Relaxed surfaces of PbP2O7 (P21)

Miller indices refer to the conventional cell with roughly a = 5.0 Å, b = 8.4 Å, c = 7.2 Å, beta = 109.0°. A slab's termination, or an adsorbate's site, needn't be the most stable one. Unless it was free, the lattice is the bulk crystal's, which may come from another functional.

A (100) slab (42 O, 12 P and 6 Pb atoms), relaxed in r2SCAN+rVV10:
60
Lattice="7.2036 0 0 0 8.2604 0 0 0 29.0596" pbc="T T F"
O 4.633 4.596 7.173
O 2.753 3.349 7.928
P 3.899 4.332 8.42
O 6.502 6.52 8.468
O 6.903 0.765 8.573
Pb 1.23 2.234 8.87
O 3.384 5.515 9.25
O 7.203 3.847 9.375
P 6.621 7.68 9.351
O 4.712 3.4 9.471
P 6.016 3.668 10.333
O 0.742 7.516 10.29
O 5.435 7.911 10.331
O 2.008 1.424 10.671
O 5.881 4.949 11.131
Pb 4.231 6.292 11.106
O 6.16 2.414 11.178
P 1.515 0.134 11.352
O 2.7 7.573 11.8
O 3.071 4.622 11.891
O 0.627 0.41 12.549
O 1.034 3.529 12.714
P 2.237 4.355 13.129
O 4.888 6.575 13.145
Pb 6.733 2.128 13.241
O 5.005 0.86 13.363
O 1.851 5.625 13.888
O 5.582 3.715 14.043
O 3.068 3.41 14.113
P 4.891 7.774 14.067
O 6.208 7.54 14.947
P 4.385 3.644 14.993
O 3.694 7.845 15.017
O 0.221 1.495 15.172
O 4.271 4.99 15.697
Pb 2.543 6.259 15.818
P 7.04 0.225 15.93
O 4.388 2.445 15.914
O 1.039 7.66 16.345
O 1.445 4.54 16.511
O 6.205 0.492 17.168
O 6.577 3.443 17.259
P 0.558 4.264 17.708
O 3.396 0.819 17.929
O 3.116 6.544 17.882
Pb 5.045 2.161 17.954
O 0.065 5.554 18.389
O 3.841 3.78 18.729
P 3.261 7.798 18.727
O 1.331 3.386 18.77
O 4.564 7.53 19.589
P 2.655 3.55 19.709
O 2.074 7.977 19.685
O 5.892 1.385 19.81
Pb 0.843 6.364 20.189
O 2.373 4.895 20.487
P 5.377 0.202 20.64
O 2.774 2.39 20.592
O 6.523 7.479 21.132
O 4.643 0.466 21.887

A (100) slab (70 O, 20 P and 10 Pb atoms), relaxed in r2SCAN+rVV10 with the first 40 atoms held:
100
Lattice="7.2036 0 0 0 8.2604 0 0 0 38.3391" pbc="T T F"
P 4.35 3.591 14.945
O 6.258 7.514 14.984
O 3.745 7.796 15.076
O 0.154 1.539 15.193
O 4.233 4.905 15.698
O 4.365 2.36 15.833
P 7.079 0.237 15.939
Pb 2.542 6.225 15.851
O 1.124 7.737 16.313
O 1.299 4.603 16.489
O 6.267 0.473 17.21
O 6.442 3.607 17.387
Pb 5.024 2.095 17.848
P 0.486 4.367 17.761
O 3.201 6.49 17.866
O 3.333 0.775 18.002
O 0.209 5.669 18.507
O 3.821 3.666 18.623
O 1.308 3.383 18.715
P 3.216 7.721 18.754
P 2.639 3.591 19.585
O 4.547 7.514 19.624
O 2.034 7.796 19.716
O 5.647 1.539 19.833
O 2.522 4.905 20.337
O 2.655 2.36 20.473
Pb 0.832 6.225 20.491
P 5.369 0.237 20.578
O 6.617 7.737 20.952
O 6.792 4.603 21.129
O 4.557 0.473 21.85
O 4.732 3.607 22.026
P 5.98 4.367 22.4
Pb 3.313 2.095 22.488
O 1.49 6.49 22.506
O 1.623 0.775 22.642
O 5.702 5.669 23.146
O 2.111 3.666 23.263
O 6.802 3.383 23.355
P 1.506 7.721 23.394
O 4.635 4.613 7.177
O 2.756 3.369 7.937
P 3.91 4.344 8.428
O 6.558 6.492 8.512
O 6.942 0.736 8.603
Pb 1.257 2.222 8.888
O 3.416 5.527 9.268
O 0.008 3.826 9.376
P 6.666 7.656 9.392
O 4.72 3.393 9.464
P 6.024 3.643 10.33
O 0.787 7.508 10.336
O 5.478 7.881 10.37
O 2.036 1.431 10.699
O 5.891 4.912 11.148
Pb 4.258 6.272 11.144
O 6.16 2.376 11.159
P 1.561 0.138 11.386
O 2.755 7.589 11.833
O 3.047 4.619 11.879
O 0.681 0.415 12.59
O 0.985 3.564 12.704
P 2.209 4.358 13.118
Pb 6.726 2.11 13.223
O 4.918 6.523 13.192
O 5.032 0.8 13.377
O 1.873 5.629 13.892
O 5.537 3.682 13.988
O 3.024 3.37 14.079
P 4.927 7.728 14.108
P 0.929 3.597 24.231
O 2.832 7.501 24.26
O 3.982 1.499 24.447
O 0.319 7.812 24.351
O 0.823 4.93 24.962
O 0.937 2.393 25.148
Pb 6.333 6.24 25.116
P 3.646 0.228 25.221
O 4.871 7.694 25.635
O 5.175 4.545 25.749
O 2.809 0.488 26.461
O 3.101 3.459 26.506
P 4.294 4.268 26.953
O 7.168 0.782 27.192
Pb 1.597 2.141 27.195
O 6.899 6.507 27.18
O 3.819 5.561 27.64
O 5.069 3.377 28.003
O 0.377 3.751 27.969
P 7.035 7.774 28.009
P 6.393 3.526 28.947
O 1.135 7.523 28.875
O 5.847 7.957 28.963
O 2.439 1.397 29.071
Pb 4.598 6.353 29.451
O 6.118 4.866 29.736
O 6.501 2.362 29.828
P 1.946 0.214 29.911
O 3.1 7.499 30.403
O 1.22 0.483 31.162
